Relaxed structures from a DFT study of gaseous dmbd; name: 2,3-dimethyl-1,3-butadiene

They can include metastable forms and fragments. An ion may have rearranged or come apart. Learned potentials proposed many of the starting structures.

The neutral form of the molecule with SMILES C=C(C)C(=C)C (6 C and 10 H atoms, singlet), relaxed in ωB97X-D3(BJ):
16
pbc="F F F"
C 1.494 -0.783 0.748
C 0.734 -0.08 -0.106
C 1.352 0.573 -1.32
C -0.734 0.081 0.107
C -1.494 0.783 -0.748
C -1.352 -0.573 1.32
H 2.57 -0.892 0.581
H 1.085 -1.27 1.636
H 2.434 0.379 -1.359
H 1.198 1.664 -1.305
H 0.901 0.191 -2.25
H -1.085 1.269 -1.637
H -2.57 0.893 -0.58
H -0.901 -0.191 2.25
H -2.434 -0.38 1.359
H -1.199 -1.664 1.305

The cation of the molecule with SMILES C=C(C)C(=C)C (6 C and 10 H atoms, charge +1, doublet), relaxed in ωB97X-D3(BJ):
16
pbc="F F F"
C 1.13 -1.649 -0.28
C 0.624 -0.355 -0.236
C 1.441 0.777 -0.781
C -0.678 -0.075 0.324
C -1.479 -1.09 0.836
C -1.172 1.34 0.352
H 2.121 -1.833 -0.708
H 0.593 -2.522 0.097
H 2.405 0.432 -1.175
H 1.629 1.529 0.003
H 0.895 1.292 -1.589
H -1.187 -2.142 0.849
H -2.462 -0.851 1.253
H -1.211 1.754 -0.669
H -2.17 1.416 0.8
H -0.478 1.977 0.924

The neutral form of the molecule with SMILES C=[C]C(=C)C (5 C and 7 H atoms, doublet), relaxed in ωB97X-D3(BJ):
12
pbc="F F F"
C 2.249 0.305 -0.404
C 0.968 0.211 -0.209
C -0.361 0.111 -0.005
C -1.226 1.159 -0.327
C -0.917 -1.168 0.594
H 2.706 0.003 -1.344
H 2.915 0.696 0.364
H -0.851 2.082 -0.748
H -2.292 1.062 -0.159
H -0.132 -1.91 0.737
H -1.378 -0.961 1.563
H -1.681 -1.592 -0.061

The cation of the molecule with SMILES C=[C]C(=C)C (5 C and 7 H atoms, charge +1, singlet), relaxed in ωB97X-D3(BJ):
12
pbc="F F F"
C 1.917 -0.972 -0.725
C 0.81 -0.485 -0.319
C -0.381 0.048 0.12
C -1.37 -0.885 0.255
C -0.528 1.521 0.409
H 2.659 -1.331 -0.013
H 2.137 -1.034 -1.791
H -2.365 -0.604 0.594
H -1.19 -1.931 0.027
H -1.542 1.74 0.743
H 0.172 1.828 1.188
H -0.319 2.107 -0.488

The anion of the molecule with SMILES C=[C]C(=C)C (5 C and 7 H atoms, charge -1, singlet), relaxed in ωB97X-D3(BJ):
12
pbc="F F F"
C 2.023 0.253 -0.544
C 0.822 -0.137 -0.987
C -0.355 0.066 -0.188
C -1.039 1.23 -0.047
C -0.883 -1.179 0.496
H 2.939 0.121 -1.128
H 2.174 0.745 0.435
H -0.695 2.139 -0.532
H -1.984 1.27 0.49
H -0.125 -1.567 1.187
H -1.802 -0.976 1.056
H -1.075 -1.965 -0.24

The neutral form of the molecule with SMILES [CH2]C(=C)C(=C)C (6 C and 9 H atoms, doublet), relaxed in ωB97X-D3(BJ):
15
pbc="F F F"
C 1.568 1.194 -0.455
C 0.844 0.045 -0.136
C 1.499 -1.151 0.15
C -0.656 0.106 -0.089
C -1.345 0.814 -0.993
C -1.345 -0.662 1.012
H 1.071 2.152 -0.623
H 2.659 1.161 -0.52
H 2.591 -1.206 0.112
H 0.957 -2.065 0.4
H -2.437 0.875 -0.95
H -0.845 1.342 -1.81
H -0.93 -0.394 1.997
H -1.205 -1.749 0.889
H -2.426 -0.461 1.017

The cation of the molecule with SMILES [CH2]C(=C)C(=C)C (6 C and 9 H atoms, charge +1, singlet), relaxed in ωB97X-D3(BJ):
15
pbc="F F F"
C -1.062 0.533 -1.449
C -0.779 0.16 -0.139
C -1.826 0.454 0.729
C 0.56 -0.312 0.313
C 0.647 -1.052 1.427
C 1.746 0.034 -0.551
H -2.076 0.816 -1.752
H -0.279 0.59 -2.214
H -1.683 0.464 1.817
H -2.82 0.722 0.351
H 1.614 -1.419 1.781
H -0.229 -1.345 2.015
H 1.808 1.118 -0.742
H 1.7 -0.484 -1.524
H 2.678 -0.278 -0.062

The anion of the molecule with SMILES [CH2]C(=C)C(=C)C (6 C and 9 H atoms, charge -1, singlet), relaxed in ωB97X-D3(BJ):
15
pbc="F F F"
C 1.541 1.25 -0.37
C 0.889 0.033 -0.141
C 1.463 -1.227 0.088
C -0.618 0.094 -0.112
C -1.334 0.716 -1.063
C -1.304 -0.573 1.057
H 0.981 2.188 -0.425
H 2.637 1.3 -0.396
H 2.552 -1.354 0.058
H 0.853 -2.135 0.134
H -2.429 0.771 -1.007
H -0.836 1.188 -1.915
H -0.891 -0.187 2.004
H -1.11 -1.657 1.052
H -2.394 -0.405 1.037

The neutral form of the molecule with SMILES [CH]=C(C)C(=C)C (6 C and 9 H atoms, doublet), relaxed in ωB97X-D3(BJ):
15
pbc="F F F"
C -0.7 -0.492 1.737
C -0.646 -0.127 0.464
C -1.927 0.12 -0.314
C 0.664 0.054 -0.226
C 0.738 0.427 -1.513
C 1.902 -0.202 0.597
H -1.483 -0.691 2.472
H -2.811 -0.045 0.317
H -1.958 1.155 -0.69
H -1.989 -0.556 -1.181
H -0.148 0.613 -2.123
H 1.709 0.558 -2
H 2.814 -0.047 0.004
H 1.931 0.467 1.473
H 1.903 -1.234 0.983

The cation of the molecule with SMILES [CH]=C(C)C(=C)C (6 C and 9 H atoms, charge +1, singlet), relaxed in ωB97X-D3(BJ):
15
pbc="F F F"
C 0.382 -0.011 1.444
C -0.503 0.005 0.242
C -1.953 0.027 0.082
C 0.612 -0.007 -0.652
C 0.624 -0.002 -2.007
C 1.619 -0.026 0.493
H 0.23 -0.899 2.084
H -2.348 0.917 0.606
H -2.285 0.023 -0.964
H -2.382 -0.835 0.627
H -0.312 0.012 -2.577
H 1.562 -0.013 -2.573
H 2.263 0.863 0.557
H 0.254 0.878 2.088
H 2.237 -0.933 0.55

The anion of the molecule with SMILES [CH]=C(C)C(=C)C (6 C and 9 H atoms, charge -1, singlet), relaxed in ωB97X-D3(BJ):
15
pbc="F F F"
C -0.616 -0.531 1.86
C -0.633 -0.15 0.545
C -1.895 0.107 -0.278
C 0.642 0.047 -0.194
C 0.721 0.422 -1.496
C 1.923 -0.192 0.573
H -1.68 -0.615 2.202
H -2.787 -0.059 0.347
H -1.943 1.144 -0.668
H -1.969 -0.56 -1.16
H -0.167 0.608 -2.108
H 1.692 0.554 -1.988
H 2.807 -0.02 -0.065
H 1.963 0.462 1.457
H 1.94 -1.217 0.972
